Relaxed structures: I41/amd Sn(110) on Pm-3m LuPd(111)

6 cells of Sn(110) on 4 of LuPd(111), with [1-10] along [1-21]; the film is strained by +0.8% and +0.5% in the plane and −0.3% along its normal. The learned potential PET-MAD placed the film on the substrate, for up to three pairs of terminations. DFT then relaxed up to 6 Å on each side of the interface, with the rest of the substrate held and the rest of the film rigid, and the same atoms of each slab alone.

The interface (Lu24Pd24Sn36), relaxed in r2SCAN+rVV10:
84
Lattice="0 8.3172 0 -9.6039 0 0 0 0 35.84" pbc="T T F"
Pd -4.81 2.767 6.815
Pd -0.008 2.767 6.815
Pd -7.211 6.926 6.815
Pd -2.409 6.926 6.815
Lu -7.211 1.383 7.357
Lu -2.409 1.383 7.357
Lu -4.81 5.541 7.357
Lu -0.008 5.541 7.357
Pd -7.212 4.157 8.471
Pd -2.41 4.157 8.471
Pd -4.811 8.316 8.471
Pd -0.009 8.316 8.471
Lu -4.81 2.772 9.454
Lu -0.008 2.772 9.454
Lu -7.211 6.931 9.454
Lu -2.409 6.931 9.454
Pd -7.211 1.385 10.293
Pd -2.409 1.385 10.293
Pd -4.81 5.544 10.293
Pd -0.008 5.544 10.293
Lu -4.806 0 11.361
Lu -0.004 0 11.361
Lu -7.206 4.159 11.361
Lu -2.405 4.159 11.361
Pd -7.198 6.87 12.225
Pd -9.603 2.752 12.404
Pd -4.808 2.762 12.398
Pd -2.403 6.981 12.353
Lu -7.202 1.388 13.262
Lu -2.402 1.439 13.321
Lu -4.733 5.51 13.272
Lu -0.064 5.501 13.268
Pd 0 0.035 14.362
Pd -4.791 0.055 14.385
Pd -7.209 4.054 14.375
Pd -2.401 4.229 14.585
Lu -7.192 6.837 14.966
Lu -4.745 2.788 15.349
Lu -2.398 7.04 15.254
Lu -0.067 2.772 15.356
Pd -7.212 1.385 16.029
Pd -9.52 5.525 16.064
Pd -4.886 5.546 16.089
Pd -2.427 1.412 16.21
Lu -9.186 8.098 17.246
Lu -7.195 4.254 17.263
Lu -5.231 8.136 17.275
Lu -2.386 4.676 17.567
Sn -2.403 7.798 18.394
Sn -4.04 2.241 18.549
Sn -0.835 2.209 18.513
Sn -7.289 1.607 18.883
Sn -5.059 5.637 18.986
Sn -9.346 5.665 18.987
Sn -7.128 4.104 20.574
Sn -5.415 8.169 20.737
Sn -8.754 8.085 20.793
Sn -3.786 3.908 21.01
Sn -0.834 3.856 21.001
Sn -2.268 7.987 21.285
Sn -5.886 2.071 22.815
Sn -7.336 6.259 22.805
Sn -9.029 1.937 22.941
Sn -4.243 6.156 22.943
Sn -2.66 1.902 23.065
Sn -0.872 6.025 23.055
Sn -8.541 4.141 24.978
Sn -5.34 4.141 24.978
Sn -2.138 4.141 24.978
Sn -6.94 8.299 24.978
Sn -3.739 8.299 24.978
Sn -0.537 8.299 24.978
Sn -7.738 2.062 27.096
Sn -4.537 2.062 27.096
Sn -1.336 2.062 27.096
Sn -9.339 6.22 27.096
Sn -6.138 6.22 27.096
Sn -2.936 6.22 27.096
Sn -6.929 4.135 29.069
Sn -3.727 4.135 29.069
Sn -0.526 4.135 29.069
Sn -8.529 8.293 29.069
Sn -5.328 8.293 29.069
Sn -2.127 8.293 29.069

The strained slab of I41/amd Sn(110) alone (Sn36), relaxed in r2SCAN+rVV10:
36
Lattice="0 8.3172 0 -9.6039 0 0 0 0 24" pbc="T T F"
Sn -7.161 1.697 6.875
Sn -3.96 1.697 6.874
Sn -0.758 1.699 6.875
Sn -8.761 5.857 6.875
Sn -5.561 5.858 6.875
Sn -2.359 5.856 6.874
Sn -7.117 3.955 8.811
Sn -3.916 3.954 8.81
Sn -0.714 3.954 8.812
Sn -8.717 8.112 8.812
Sn -5.516 8.113 8.812
Sn -2.315 8.112 8.811
Sn -8.906 1.944 10.986
Sn -5.705 1.944 10.986
Sn -2.503 1.944 10.985
Sn -7.306 6.103 10.986
Sn -4.104 6.102 10.985
Sn -0.903 6.103 10.985
Sn -7.017 0.005 13.003
Sn -3.816 0.005 13.003
Sn -0.615 0.005 13.003
Sn -8.618 4.163 13.003
Sn -5.417 4.163 13.003
Sn -2.216 4.163 13.003
Sn -7.816 2.084 15.12
Sn -4.614 2.084 15.12
Sn -1.413 2.084 15.12
Sn -9.416 6.243 15.12
Sn -6.215 6.243 15.12
Sn -3.014 6.243 15.12
Sn -7.006 4.157 17.093
Sn -3.805 4.157 17.093
Sn -0.603 4.157 17.093
Sn -8.607 8.316 17.093
Sn -5.405 8.316 17.093
Sn -2.204 8.316 17.093

The interface (Lu24Pd24Sn36), relaxed in r2SCAN+rVV10:
84
Lattice="0 8.3172 0 -9.6039 0 0 0 0 35.84" pbc="T T F"
Lu -7.216 4.155 6.749
Lu -2.415 4.155 6.749
Lu -4.816 8.314 6.749
Lu -0.013 8.314 6.749
Pd -4.813 2.768 7.769
Pd -0.011 2.768 7.769
Pd -7.214 6.927 7.769
Pd -2.412 6.927 7.769
Lu -7.212 1.383 8.706
Lu -2.41 1.383 8.706
Lu -4.811 5.542 8.706
Lu -0.009 5.542 8.706
Pd -7.21 4.157 9.537
Pd -2.408 4.157 9.537
Pd -4.809 8.316 9.537
Pd -0.007 8.316 9.537
Lu -4.804 2.772 10.662
Lu -0.002 2.772 10.662
Lu -7.205 6.931 10.662
Lu -2.403 6.931 10.662
Pd -7.205 1.386 11.614
Pd -2.403 1.386 11.614
Pd -4.804 5.545 11.614
Pd -0.002 5.545 11.614
Lu -7.199 4.152 12.595
Lu -2.402 4.159 12.581
Lu -9.601 8.315 12.594
Lu -4.792 8.312 12.592
Pd -9.582 2.794 13.635
Pd -7.21 6.936 13.629
Pd -4.807 2.755 13.718
Pd -2.378 6.925 13.724
Lu -7.17 1.376 14.525
Lu -2.404 1.388 14.484
Lu -4.773 5.531 14.491
Lu -0.025 5.555 14.523
Pd -0.016 0.011 15.491
Pd -7.12 4.126 15.479
Pd -2.408 4.154 15.497
Pd -4.792 8.291 15.515
Lu -9.524 2.815 16.504
Lu -7.244 6.907 16.495
Lu -4.765 2.723 16.672
Lu -2.434 6.953 16.663
Pd -2.232 1.475 17.238
Pd -4.854 5.553 17.266
Pd -7.221 1.397 17.386
Pd -9.594 5.587 17.436
Sn -9.57 0.067 18.278
Sn -2.178 4.096 18.284
Sn -7.217 4.223 18.296
Sn -5.134 8.146 18.37
Sn -2.895 0.993 19.788
Sn -4.46 4.987 19.911
Sn -7.908 1.91 20.165
Sn -9.249 5.989 20.183
Sn -6.535 6.84 21.095
Sn -0.989 2.927 21.182
Sn -5.138 2.415 21.252
Sn -2.396 6.843 21.317
Sn -0.93 0.455 23.132
Sn -4.177 0.284 23.163
Sn -7.548 0.371 23.167
Sn -8.883 4.488 23.219
Sn -2.684 4.474 23.164
Sn -5.875 4.58 23.155
Sn -6.753 2.472 25.201
Sn -3.551 2.472 25.201
Sn -0.35 2.472 25.201
Sn -8.353 6.63 25.201
Sn -5.152 6.63 25.201
Sn -1.951 6.63 25.201
Sn -9.152 0.393 27.318
Sn -5.95 0.393 27.318
Sn -2.749 0.393 27.318
Sn -7.551 4.552 27.318
Sn -4.35 4.552 27.318
Sn -1.148 4.552 27.318
Sn -8.342 2.466 29.291
Sn -5.141 2.466 29.291
Sn -1.939 2.466 29.291
Sn -6.741 6.625 29.291
Sn -3.54 6.625 29.291
Sn -0.339 6.625 29.291
